Relaxed structures from a DFT study of an adatom of Au on free-standing monolayer 2H-WSe2

They can include metastable forms and reference structures, such as a clean host or a free molecule. Learned potentials proposed many of the starting structures, and made any amorphous part.

A slab (AuSe72W36, charge +1), relaxed in rev-vdW-DF2:
109
Lattice="19.8263 0 0 -9.9132 17.1701 0 0 0 19" pbc="T T F"
Se 0 1.909 6.832
Se 3.309 1.911 6.828
Se 6.61 1.909 6.825
Se 9.913 1.908 6.823
Se 13.216 1.909 6.826
Se 16.517 1.911 6.828
Se -1.653 4.767 6.83
Se 1.653 4.767 6.83
Se 4.958 4.771 6.825
Se 8.261 4.769 6.823
Se 11.565 4.769 6.823
Se 14.868 4.77 6.825
Se -3.305 7.631 6.826
Se 0 7.631 6.825
Se 3.305 7.631 6.826
Se 6.609 7.629 6.825
Se 9.913 7.629 6.826
Se 13.218 7.629 6.825
Se -4.959 10.493 6.83
Se -1.652 10.493 6.825
Se 1.653 10.493 6.825
Se 4.959 10.494 6.831
Se 8.261 10.487 6.828
Se 11.566 10.487 6.828
Se 9.913 13.346 6.842
Se -6.608 13.354 6.832
Se -3.306 13.356 6.83
Se 0 13.355 6.826
Se 3.306 13.356 6.83
Se 6.608 13.354 6.832
Se -8.254 16.22 6.841
Se -4.952 16.219 6.828
Se -1.651 16.217 6.825
Se 1.65 16.217 6.825
Se 4.952 16.219 6.828
Se 8.254 16.221 6.841
W 0 0.005 8.519
W 3.327 0.013 8.514
W 6.614 0.001 8.509
W 9.913 0.002 8.507
W 13.212 0.001 8.51
W 16.499 0.014 8.514
W -1.651 2.858 8.516
W 1.651 2.858 8.516
W 4.96 2.866 8.51
W 8.262 2.863 8.506
W 11.563 2.863 8.506
W 14.866 2.866 8.51
W 0 5.725 8.509
W 3.307 5.723 8.509
W 6.611 5.722 8.507
W 9.913 5.721 8.506
W 13.216 5.722 8.507
W 16.519 5.723 8.509
W -1.652 8.585 8.507
W 1.653 8.585 8.508
W 4.958 8.583 8.509
W 8.26 8.58 8.51
W 11.567 8.58 8.51
W 14.868 8.582 8.509
W -6.611 11.449 8.515
W -3.303 11.446 8.509
W 0 11.447 8.507
W 3.303 11.446 8.509
W 6.612 11.45 8.516
W 9.914 11.419 8.514
W -8.256 14.306 8.518
W -4.96 14.309 8.515
W -1.651 14.311 8.509
W 1.651 14.311 8.509
W 4.96 14.309 8.516
W 8.256 14.306 8.519
Se 0 1.917 10.201
Se 3.313 1.92 10.195
Se 6.615 1.911 10.19
Se 9.913 1.909 10.189
Se 13.211 1.911 10.19
Se 16.513 1.92 10.195
Se -1.654 4.774 10.191
Se 1.654 4.774 10.192
Se 4.96 4.773 10.191
Se 8.262 4.769 10.189
Se 11.564 4.769 10.189
Se 14.866 4.773 10.191
Se -3.304 7.631 10.19
Se 0 7.633 10.19
Se 3.304 7.631 10.19
Se 6.607 7.626 10.191
Se 9.913 7.624 10.191
Se 13.219 7.626 10.191
Se -4.954 10.489 10.191
Se -1.651 10.492 10.19
Se 1.651 10.492 10.19
Se 4.954 10.489 10.191
Se 8.255 10.479 10.195
Se 11.572 10.479 10.195
Se -6.6 13.35 10.201
Se 6.6 13.35 10.201
Se -3.3 13.354 10.191
Se 0 13.354 10.19
Se 3.3 13.354 10.191
Se 9.913 13.357 10.184
Se -8.262 16.215 10.184
Se -4.942 16.218 10.195
Se -1.647 16.217 10.191
Se 1.647 16.217 10.191
Se 4.941 16.218 10.195
Se 8.263 16.215 10.185
Au 9.911 15.248 12.177

A slab (AuSe162W81, charge +1), relaxed in r2SCAN+rVV10:
244
Lattice="29.6926 0 0 -14.8463 25.7145 0 0 0 19" pbc="T T F"
Se 0 1.908 6.888
Se 3.305 1.909 6.886
Se 6.602 1.907 6.881
Se 9.9 1.906 6.877
Se 13.197 1.906 6.873
Se 16.495 1.906 6.873
Se 19.793 1.906 6.875
Se 23.091 1.907 6.881
Se 26.388 1.909 6.886
Se -1.651 4.76 6.886
Se 1.651 4.76 6.886
Se 4.952 4.764 6.88
Se 8.25 4.763 6.876
Se 11.548 4.763 6.873
Se 14.846 4.762 6.872
Se 18.144 4.763 6.873
Se 21.442 4.763 6.876
Se 24.741 4.764 6.88
Se -3.3 7.618 6.878
Se 0 7.617 6.879
Se 3.3 7.618 6.878
Se 6.6 7.62 6.876
Se 9.899 7.619 6.873
Se 13.197 7.619 6.872
Se 16.496 7.619 6.872
Se 19.794 7.619 6.873
Se 23.093 7.62 6.876
Se -4.949 10.476 6.875
Se -1.65 10.475 6.876
Se 1.65 10.475 6.876
Se 4.949 10.476 6.875
Se 8.249 10.476 6.874
Se 11.548 10.475 6.873
Se 14.846 10.475 6.873
Se 18.145 10.475 6.873
Se 21.444 10.476 6.874
Se -6.599 13.333 6.875
Se -3.3 13.333 6.875
Se 0 13.333 6.874
Se 3.3 13.333 6.875
Se 6.599 13.333 6.875
Se 9.898 13.332 6.876
Se 13.197 13.331 6.876
Se 16.496 13.331 6.876
Se 19.795 13.332 6.876
Se -8.249 16.19 6.878
Se -4.95 16.191 6.876
Se -1.65 16.191 6.874
Se 1.65 16.191 6.874
Se 4.95 16.191 6.876
Se 8.249 16.191 6.879
Se 11.547 16.187 6.88
Se 14.846 16.187 6.881
Se 18.146 16.187 6.88
Se -9.9 19.048 6.886
Se -6.6 19.049 6.879
Se -3.3 19.049 6.876
Se 0 19.049 6.875
Se 3.3 19.049 6.876
Se 6.6 19.049 6.879
Se 9.9 19.048 6.886
Se 13.197 19.041 6.886
Se 16.496 19.041 6.886
Se -11.544 21.903 6.888
Se -8.249 21.907 6.886
Se -4.949 21.906 6.878
Se -1.65 21.906 6.875
Se 1.65 21.906 6.875
Se 4.949 21.906 6.878
Se 8.249 21.907 6.886
Se 11.544 21.903 6.888
Se 14.846 21.895 6.896
Se -13.188 24.767 6.895
Se -9.892 24.765 6.885
Se -6.595 24.763 6.88
Se -3.298 24.763 6.876
Se 0 24.763 6.874
Se 3.298 24.763 6.876
Se 6.595 24.764 6.88
Se 9.891 24.765 6.886
Se 13.188 24.767 6.895
W 6.606 0.002 8.548
W 9.901 0.002 8.543
W 13.198 0.002 8.54
W 16.495 0.002 8.54
W 19.791 0.003 8.542
W 23.086 0.003 8.549
W 4.955 2.863 8.548
W 8.252 2.86 8.543
W 11.549 2.859 8.54
W 14.846 2.858 8.538
W 18.143 2.859 8.54
W 21.44 2.86 8.543
W 24.737 2.863 8.548
W 0 5.716 8.548
W 3.303 5.715 8.547
W 6.602 5.717 8.543
W 9.9 5.715 8.54
W 13.198 5.715 8.538
W 16.495 5.715 8.538
W 19.793 5.715 8.54
W 23.09 5.717 8.543
W 26.39 5.715 8.546
W -4.95 8.572 8.541
W -1.65 8.571 8.543
W 1.65 8.571 8.543
W 4.95 8.572 8.541
W 8.25 8.572 8.54
W 11.548 8.571 8.538
W 14.846 8.57 8.538
W 18.144 8.571 8.538
W 21.443 8.572 8.54
W -6.599 11.428 8.54
W -3.3 11.428 8.54
W 0 11.428 8.54
W 3.3 11.428 8.54
W 6.599 11.428 8.54
W 9.898 11.427 8.54
W 13.197 11.426 8.54
W 16.496 11.426 8.54
W 19.794 11.427 8.54
W -8.249 14.284 8.542
W -4.95 14.285 8.54
W -1.65 14.286 8.539
W 1.65 14.286 8.539
W 4.95 14.285 8.54
W 8.249 14.284 8.542
W 11.547 14.281 8.543
W 14.846 14.281 8.543
W 18.145 14.281 8.543
W -6.599 17.143 8.543
W -3.3 17.143 8.54
W 0 17.143 8.539
W 3.3 17.143 8.54
W 6.599 17.143 8.543
W 9.899 17.139 8.547
W 13.195 17.135 8.549
W 16.498 17.134 8.549
W 19.794 17.139 8.547
W -8.247 20 8.547
W -4.949 20.001 8.543
W -1.65 20.001 8.54
W 1.65 20.001 8.54
W 4.949 20.001 8.543
W 8.247 20 8.548
W -6.596 22.86 8.546
W -3.298 22.859 8.541
W 0 22.859 8.54
W 3.298 22.859 8.541
W 6.596 22.86 8.547
W 0 0.006 8.554
W 3.322 0.013 8.555
W 26.37 0.014 8.555
W -1.649 2.856 8.555
W 1.648 2.856 8.555
W -11.548 20.002 8.555
W 11.548 20.002 8.555
W 14.847 19.973 8.556
W -13.191 22.854 8.554
W -9.899 22.857 8.555
W 9.899 22.857 8.555
W 13.191 22.854 8.554
Se 0 1.914 10.223
Se 3.31 1.92 10.216
Se 6.607 1.91 10.212
Se 9.903 1.907 10.207
Se 13.199 1.906 10.205
Se 16.494 1.906 10.205
Se 19.789 1.908 10.207
Se 23.085 1.91 10.212
Se 26.383 1.92 10.217
Se -1.652 4.769 10.213
Se 1.652 4.769 10.213
Se 4.955 4.77 10.212
Se 8.253 4.765 10.207
Se 11.55 4.764 10.205
Se 14.846 4.763 10.203
Se 18.143 4.764 10.205
Se 21.439 4.765 10.207
Se 24.737 4.77 10.211
Se -3.301 7.623 10.209
Se 0 7.623 10.21
Se 3.301 7.623 10.209
Se 6.602 7.622 10.207
Se 9.9 7.62 10.205
Se 13.198 7.619 10.204
Se 16.495 7.619 10.204
Se 19.793 7.62 10.205
Se 23.091 7.622 10.207
Se -4.95 10.477 10.206
Se -1.65 10.478 10.206
Se 1.65 10.478 10.206
Se 4.95 10.477 10.206
Se 8.249 10.476 10.205
Se 11.548 10.474 10.205
Se 14.846 10.473 10.205
Se 18.145 10.474 10.205
Se 21.444 10.476 10.205
Se -6.598 13.332 10.206
Se -3.299 13.333 10.205
Se 0 13.334 10.204
Se 3.299 13.333 10.205
Se 6.598 13.332 10.206
Se 9.897 13.329 10.207
Se 13.196 13.327 10.207
Se 16.496 13.327 10.207
Se 19.796 13.329 10.207
Se -8.246 16.187 10.209
Se -4.948 16.19 10.206
Se -1.649 16.19 10.204
Se 1.649 16.19 10.204
Se 4.948 16.19 10.206
Se 8.246 16.187 10.209
Se 11.544 16.181 10.212
Se 14.846 16.18 10.212
Se 18.149 16.181 10.212
Se -9.893 19.042 10.213
Se -6.595 19.046 10.21
Se -3.298 19.047 10.206
Se 0 19.048 10.205
Se 3.298 19.047 10.206
Se 6.595 19.046 10.21
Se 9.893 19.042 10.214
Se 13.189 19.031 10.217
Se 16.504 19.031 10.217
Se -11.539 21.901 10.223
Se -8.241 21.904 10.213
Se -4.944 21.905 10.208
Se -1.648 21.905 10.205
Se 1.648 21.905 10.205
Se 4.944 21.905 10.209
Se 8.241 21.904 10.214
Se 11.539 21.901 10.223
Se 14.846 21.905 10.203
Se -13.196 24.762 10.203
Se -9.88 24.764 10.216
Se -6.588 24.764 10.211
Se -3.295 24.763 10.207
Se 0 24.763 10.205
Se 3.295 24.763 10.207
Se 6.588 24.764 10.212
Se 9.879 24.764 10.217
Se 13.197 24.762 10.204
Au 14.844 23.802 12.128

A slab (AuSe72W36, net moment 1 μB), relaxed in rev-vdW-DF2:
109
Lattice="19.8263 0 0 -9.9132 17.1701 0 0 0 19" pbc="T T F"
Se -0.005 1.906 6.741
Se 3.299 1.914 6.733
Se 6.604 1.911 6.733
Se 9.908 1.91 6.732
Se 13.212 1.911 6.733
Se 16.517 1.914 6.733
Se -1.656 4.771 6.739
Se 1.646 4.771 6.739
Se 4.951 4.774 6.734
Se 8.255 4.773 6.732
Se 11.561 4.773 6.732
Se 14.865 4.774 6.734
Se -3.309 7.635 6.737
Se -0.005 7.634 6.738
Se 3.298 7.635 6.737
Se 6.602 7.634 6.734
Se 9.908 7.634 6.733
Se 13.214 7.634 6.734
Se -4.963 10.498 6.739
Se -1.658 10.496 6.738
Se 1.647 10.496 6.738
Se 4.952 10.498 6.739
Se 8.253 10.494 6.733
Se 11.563 10.494 6.733
Se -6.618 13.36 6.742
Se -3.312 13.357 6.739
Se -0.005 13.356 6.737
Se 3.301 13.357 6.739
Se 6.607 13.36 6.741
Se 9.908 13.359 6.741
Se -8.268 16.218 6.741
Se -4.959 16.218 6.733
Se -1.656 16.218 6.734
Se 1.646 16.218 6.734
Se 4.949 16.218 6.733
Se 8.257 16.218 6.741
W 3.308 0.008 8.41
W 6.606 0.003 8.415
W 9.908 0.003 8.415
W 13.21 0.003 8.414
W 16.508 0.008 8.41
W 19.821 0 8.428
W 1.647 2.862 8.42
W 4.952 2.866 8.415
W 8.256 2.865 8.413
W 11.56 2.865 8.413
W 14.864 2.866 8.414
W 18.169 2.862 8.42
W -0.005 5.726 8.42
W 3.3 5.726 8.418
W 6.604 5.726 8.415
W 9.908 5.726 8.413
W 13.212 5.726 8.415
W 16.516 5.726 8.418
W -1.657 8.588 8.419
W 1.647 8.588 8.419
W 4.952 8.588 8.418
W 8.255 8.586 8.415
W 11.561 8.586 8.415
W 14.864 8.588 8.418
W -3.31 11.45 8.42
W -0.005 11.45 8.419
W 3.299 11.45 8.42
W 9.908 11.44 8.41
W 6.606 11.451 8.42
W 13.21 11.451 8.421
W -4.964 14.313 8.42
W -1.657 14.312 8.418
W 1.647 14.312 8.418
W 4.954 14.313 8.42
W 8.258 14.313 8.428
W 11.558 14.313 8.428
Se -0.005 1.912 10.107
Se 3.303 1.911 10.098
Se 6.605 1.912 10.095
Se 9.908 1.912 10.095
Se 13.211 1.912 10.095
Se 16.513 1.911 10.098
Se -1.658 4.772 10.1
Se 1.648 4.772 10.1
Se 4.953 4.773 10.097
Se 8.257 4.772 10.095
Se 11.559 4.772 10.095
Se 14.863 4.773 10.097
Se -3.31 7.634 10.099
Se -0.005 7.634 10.101
Se 3.3 7.634 10.099
Se 6.604 7.633 10.097
Se 9.908 7.632 10.095
Se 13.212 7.633 10.097
Se -4.963 10.495 10.1
Se -1.657 10.496 10.101
Se 1.647 10.496 10.101
Se 4.952 10.495 10.1
Se 8.257 10.492 10.098
Se 11.559 10.492 10.098
Se -6.613 13.357 10.107
Se -3.309 13.359 10.1
Se -0.005 13.358 10.099
Se 3.299 13.359 10.1
Se 6.602 13.357 10.107
Se 9.908 13.36 10.107
Se -8.268 16.218 10.107
Se -4.959 16.222 10.098
Se -1.656 16.22 10.097
Se 1.646 16.22 10.097
Se 4.949 16.222 10.098
Se 8.258 16.218 10.107
Au 9.897 15.272 12.268

A slab (AuSe162W81, net moment 1 μB), relaxed in r2SCAN+rVV10:
244
Lattice="29.6926 0 0 -14.8463 25.7145 0 0 0 19" pbc="T T F"
Se 0.001 1.905 6.724
Se 3.299 1.906 6.723
Se 6.598 1.905 6.723
Se 9.897 1.905 6.724
Se 13.197 1.905 6.724
Se 16.496 1.905 6.724
Se 19.795 1.905 6.723
Se 23.093 1.906 6.723
Se 26.391 1.909 6.72
Se -1.649 4.76 6.727
Se 1.65 4.761 6.726
Se 4.948 4.763 6.723
Se 8.248 4.762 6.724
Se 11.547 4.762 6.724
Se 14.846 4.762 6.724
Se 18.145 4.762 6.724
Se 21.445 4.762 6.723
Se 24.744 4.764 6.723
Se -3.299 7.619 6.725
Se 0 7.619 6.725
Se 3.299 7.619 6.724
Se 6.598 7.619 6.724
Se 9.898 7.619 6.724
Se 13.197 7.619 6.724
Se 16.496 7.619 6.724
Se 19.795 7.619 6.724
Se 23.094 7.619 6.724
Se -4.949 10.476 6.724
Se -1.65 10.476 6.724
Se 1.65 10.476 6.724
Se 4.949 10.476 6.724
Se 8.248 10.476 6.724
Se 11.547 10.476 6.724
Se 14.846 10.476 6.724
Se 18.145 10.476 6.724
Se 21.445 10.476 6.724
Se -6.598 13.334 6.724
Se -3.299 13.334 6.724
Se 0 13.334 6.724
Se 3.299 13.334 6.724
Se 6.598 13.334 6.724
Se 9.897 13.334 6.724
Se 13.196 13.334 6.724
Se 16.496 13.334 6.724
Se 19.795 13.334 6.724
Se -8.248 16.191 6.724
Se -4.949 16.191 6.724
Se -1.65 16.191 6.724
Se 1.65 16.191 6.724
Se 4.949 16.191 6.724
Se 8.248 16.191 6.725
Se 11.546 16.19 6.723
Se 14.846 16.191 6.722
Se 18.146 16.191 6.724
Se -9.897 19.048 6.726
Se -6.598 19.048 6.725
Se -3.299 19.048 6.724
Se 0 19.048 6.724
Se 3.299 19.048 6.724
Se 6.599 19.048 6.725
Se 9.898 19.048 6.725
Se 13.196 19.047 6.722
Se 16.499 19.046 6.721
Se -11.549 21.906 6.728
Se -8.248 21.904 6.726
Se -4.949 21.905 6.724
Se -1.65 21.905 6.724
Se 1.65 21.905 6.724
Se 4.949 21.904 6.725
Se 8.25 21.905 6.726
Se 11.548 21.904 6.724
Se 14.85 21.904 6.722
Se -13.194 24.759 6.723
Se -9.895 24.76 6.722
Se -6.598 24.761 6.724
Se -3.299 24.762 6.724
Se 0 24.762 6.724
Se 3.299 24.762 6.724
Se 6.596 24.761 6.723
Se 9.893 24.762 6.72
Se 13.197 24.762 6.731
W 0.01 0.001 8.39
W 3.304 0 8.384
W 6.599 0 8.388
W 9.898 0 8.389
W 13.197 0 8.389
W 16.496 0 8.389
W 19.795 0 8.388
W 23.091 0 8.388
W 26.379 0.008 8.382
W -1.649 2.853 8.391
W 1.649 2.856 8.391
W 4.949 2.858 8.388
W 8.248 2.857 8.388
W 11.547 2.857 8.389
W 14.846 2.857 8.389
W 18.146 2.857 8.389
W 21.444 2.858 8.388
W 24.742 2.86 8.388
W -3.3 5.714 8.39
W 0.001 5.714 8.391
W 3.3 5.714 8.39
W 6.598 5.714 8.389
W 9.898 5.714 8.389
W 13.197 5.714 8.389
W 16.496 5.714 8.389
W 19.795 5.714 8.389
W 23.094 5.715 8.388
W -4.949 8.572 8.389
W -1.649 8.571 8.39
W 1.65 8.572 8.389
W 4.949 8.572 8.389
W 8.248 8.572 8.389
W 11.547 8.572 8.389
W 14.846 8.572 8.389
W 18.145 8.572 8.389
W 21.445 8.572 8.389
W -6.598 11.429 8.389
W -3.299 11.429 8.389
W 0 11.429 8.389
W 3.299 11.429 8.389
W 6.598 11.429 8.389
W 9.897 11.429 8.389
W 13.197 11.429 8.389
W 16.496 11.429 8.389
W 19.795 11.429 8.389
W -8.248 14.286 8.389
W -4.949 14.286 8.389
W -1.65 14.286 8.389
W 1.65 14.286 8.389
W 4.949 14.286 8.389
W 8.248 14.286 8.389
W 11.547 14.286 8.389
W 14.846 14.286 8.388
W 18.145 14.286 8.389
W -9.897 17.143 8.389
W -6.598 17.143 8.389
W -3.299 17.143 8.389
W 0 17.143 8.389
W 3.299 17.143 8.389
W 6.598 17.143 8.39
W 9.898 17.143 8.389
W 13.196 17.142 8.387
W 16.496 17.142 8.387
W -11.547 20 8.391
W -8.247 20 8.391
W -4.949 20 8.389
W -1.65 20 8.389
W 1.65 20 8.389
W 4.949 20 8.39
W 8.248 20 8.39
W 11.548 20.001 8.39
W 14.849 19.996 8.383
W 13.2 22.848 8.39
W -13.199 22.859 8.396
W -9.897 22.858 8.391
W -6.598 22.857 8.389
W -3.299 22.857 8.389
W 0 22.857 8.389
W 3.299 22.857 8.389
W 6.598 22.858 8.389
W 9.901 22.859 8.39
Se 13.207 24.756 10.038
Se 0.002 1.904 10.06
Se 3.301 1.904 10.053
Se 6.599 1.905 10.053
Se 9.897 1.905 10.054
Se 13.197 1.905 10.054
Se 16.496 1.905 10.054
Se 19.795 1.905 10.053
Se 23.092 1.906 10.052
Se 26.389 1.908 10.055
Se -1.65 4.76 10.055
Se 1.651 4.761 10.056
Se 4.949 4.762 10.054
Se 8.248 4.762 10.054
Se 11.547 4.762 10.054
Se 14.846 4.762 10.054
Se 18.145 4.762 10.054
Se 21.444 4.762 10.053
Se 24.742 4.763 10.054
Se -3.299 7.619 10.055
Se 0 7.619 10.055
Se 3.299 7.619 10.054
Se 6.598 7.619 10.054
Se 9.898 7.619 10.054
Se 13.197 7.619 10.054
Se 16.496 7.619 10.054
Se 19.795 7.619 10.054
Se 23.094 7.619 10.054
Se -4.949 10.476 10.054
Se -1.65 10.476 10.054
Se 1.65 10.476 10.054
Se 4.949 10.476 10.054
Se 8.248 10.476 10.054
Se 11.547 10.476 10.054
Se 14.846 10.476 10.054
Se 18.145 10.476 10.054
Se 21.445 10.476 10.054
Se -6.598 13.334 10.054
Se -3.299 13.334 10.054
Se 0 13.334 10.054
Se 3.299 13.334 10.054
Se 6.598 13.334 10.054
Se 9.897 13.334 10.054
Se 13.197 13.333 10.053
Se 16.496 13.334 10.054
Se 19.795 13.334 10.054
Se -8.248 16.191 10.054
Se -4.949 16.191 10.054
Se -1.65 16.191 10.054
Se 1.65 16.191 10.054
Se 4.949 16.191 10.054
Se 8.248 16.19 10.054
Se 11.548 16.19 10.054
Se 14.846 16.19 10.052
Se 18.145 16.191 10.054
Se -9.898 19.047 10.055
Se -6.598 19.048 10.055
Se -3.299 19.048 10.054
Se 0 19.048 10.054
Se 3.299 19.048 10.054
Se 6.599 19.048 10.055
Se 9.899 19.047 10.055
Se 13.199 19.046 10.052
Se 16.495 19.046 10.053
Se -11.546 21.904 10.058
Se -8.247 21.905 10.055
Se -4.949 21.905 10.054
Se -1.65 21.905 10.054
Se 1.65 21.905 10.054
Se 4.949 21.905 10.054
Se 8.249 21.906 10.054
Se 11.548 21.904 10.059
Se 14.846 21.9 10.059
Se -13.193 24.764 10.06
Se -9.896 24.763 10.054
Se -6.598 24.763 10.054
Se -3.299 24.762 10.054
Se 0 24.762 10.054
Se 3.299 24.762 10.054
Se 6.596 24.763 10.054
Se 9.892 24.764 10.054
Au 14.246 24.154 12.28

A slab (AuSe72W36, charge -1), relaxed in rev-vdW-DF2:
109
Lattice="19.8263 0 0 -9.9132 17.1701 0 0 0 19" pbc="T T F"
Se 0.001 1.888 6.69
Se 3.3 1.907 6.667
Se 6.607 1.906 6.665
Se 9.913 1.906 6.663
Se 13.22 1.906 6.664
Se 16.527 1.907 6.666
Se -1.648 4.763 6.675
Se 1.648 4.763 6.676
Se 4.953 4.771 6.667
Se 8.259 4.77 6.663
Se 11.567 4.771 6.663
Se 14.874 4.771 6.666
Se -3.303 7.632 6.672
Se -0.001 7.63 6.674
Se 3.302 7.632 6.672
Se 6.606 7.634 6.667
Se 9.913 7.634 6.665
Se 13.22 7.634 6.667
Se -4.961 10.5 6.677
Se -1.654 10.493 6.675
Se 1.652 10.493 6.674
Se 4.96 10.499 6.676
Se 8.259 10.497 6.667
Se 11.567 10.497 6.668
Se -6.626 13.364 6.691
Se -3.313 13.354 6.677
Se 0 13.352 6.672
Se 3.312 13.354 6.675
Se 6.626 13.364 6.69
Se 9.913 13.372 6.684
Se -8.276 16.207 6.685
Se -4.959 16.212 6.667
Se -1.653 16.212 6.667
Se 1.653 16.212 6.666
Se 4.96 16.212 6.666
Se 8.276 16.207 6.683
W 3.302 -0.002 8.338
W 9.913 -0.002 8.345
W 13.218 -0.002 8.344
W 4.955 2.863 8.345
W 8.261 2.862 8.342
W 11.566 2.862 8.342
W 14.872 2.862 8.344
W 6.608 5.724 8.346
W 9.914 5.723 8.342
W 13.219 5.724 8.345
W 8.259 8.585 8.346
W 11.566 8.586 8.346
W 9.913 11.451 8.338
W -3.304 17.168 8.345
W 6.613 17.168 8.337
W 1.655 2.855 8.358
W 18.173 2.856 8.358
W -3.303 5.723 8.351
W 0 5.723 8.356
W 3.303 5.723 8.351
W -4.957 8.587 8.351
W -1.652 8.585 8.354
W 1.651 8.585 8.354
W 4.956 8.586 8.351
W -3.305 11.447 8.357
W 0 11.446 8.354
W 3.304 11.447 8.356
W 6.614 11.447 8.358
W 13.211 11.448 8.359
W -4.961 14.313 8.359
W -1.653 14.307 8.351
W 1.653 14.307 8.351
W 4.96 14.313 8.358
W 8.276 14.317 8.389
W 11.55 14.316 8.389
W 9.912 17.153 8.389
Se 3.309 1.899 10.032
Se 6.609 1.908 10.023
Se 9.914 1.909 10.023
Se 13.218 1.908 10.022
Se 16.518 1.899 10.031
Se -1.654 4.766 10.034
Se 1.653 4.766 10.035
Se 4.958 4.767 10.029
Se 8.262 4.769 10.024
Se 11.565 4.769 10.023
Se 14.869 4.767 10.028
Se -3.306 7.63 10.032
Se 0 7.631 10.036
Se 3.305 7.63 10.032
Se 6.611 7.631 10.029
Se 9.913 7.631 10.023
Se 13.215 7.631 10.029
Se -4.96 10.493 10.036
Se -1.653 10.493 10.036
Se 1.652 10.493 10.036
Se 4.959 10.493 10.035
Se 8.27 10.493 10.032
Se 11.555 10.493 10.032
Se -3.306 13.357 10.035
Se 0 13.356 10.032
Se 3.306 13.357 10.034
Se -4.961 16.224 10.032
Se -1.653 16.218 10.028
Se 1.654 16.218 10.028
Se 4.962 16.224 10.031
Se 0 1.908 10.052
Se -6.609 13.354 10.054
Se 6.608 13.355 10.052
Se 9.913 13.359 10.085
Se -8.265 16.214 10.083
Se 8.265 16.214 10.084
Au 9.91 15.26 12.337
